Relaxed point defects in YTaN2 (Pnma)

Each is one defect in a periodic cell, named by the atoms that it adds and removes. Nearby atoms may have rearranged, and its site needn't be the most stable one. Unless it was free, the lattice is the bulk crystal's, which may come from another functional.

One interstitial He atom (HeN32Ta16Y16), relaxed in r2SCAN with the lattice free:
65
Lattice="5.666 6.4663 0.0025 5.6611 0 -11.0189 -22.6543 0 22.0327" pbc="T T T"
Y 3.314 0.808 -7.02
N 1.344 0.811 -5.533
N 4.331 2.393 -5.489
He 3.096 4.041 -4.918
Ta -0.463 0.8 -4.239
Ta 5.264 4.041 -4.194
Y 2.288 2.38 -3.955
N -1.924 0.804 -2.84
N 3.771 4.041 -2.809
N 0.915 0.803 -2.66
N 0.922 4.041 -2.671
Y -0.507 2.426 -1.499
Y 5.162 5.66 -1.482
Ta -3.289 0.811 -1.246
Ta 2.379 4.041 -1.245
N -1.472 0.808 0.033
N 1.455 2.42 -0.035
N -1.459 4.041 0.028
N 1.455 5.661 -0.035
Ta -2.389 2.429 1.238
Ta 3.274 5.641 1.26
Y -5.174 0.804 1.491
Y 0.496 4.041 1.496
N -0.933 2.423 2.658
N -0.933 5.659 2.658
N -3.765 2.422 2.845
N 1.899 5.655 2.841
Y -2.33 4.041 3.908
Y -8.013 0.808 3.996
Ta -5.241 2.402 4.23
Ta 0.435 5.666 4.238
N -4.475 4.041 5.414
N -9.983 0.804 5.483
N -7.043 2.422 5.534
N -1.33 5.688 5.53
Ta -11.79 0.815 6.777
Ta -6.123 4.041 6.776
Y -8.996 2.429 7.014
Y -3.374 5.702 7.064
N -13.251 0.811 8.177
N -7.584 4.041 8.183
N -10.413 0.812 8.356
N -10.393 4.041 8.358
Y -11.832 2.422 9.532
Y -6.168 5.655 9.52
Ta -14.617 0.804 9.77
Ta -8.947 4.041 9.775
N -12.799 0.807 11.049
N -9.874 2.422 10.992
N -9.874 5.659 10.992
N -12.795 4.041 11.054
Ta -13.719 2.44 12.274
Ta -8.05 5.652 12.257
Y -16.501 0.811 12.508
Y -10.835 4.041 12.512
N -12.262 2.423 13.681
N -12.262 5.658 13.681
N -15.094 2.426 13.855
N -9.426 5.659 13.863
Y -13.684 4.041 15.016
Ta -10.902 5.68 15.249
Ta -16.558 2.415 15.251
N -15.646 4.041 16.494
N -12.704 5.66 16.553
Y -14.657 5.653 18.033
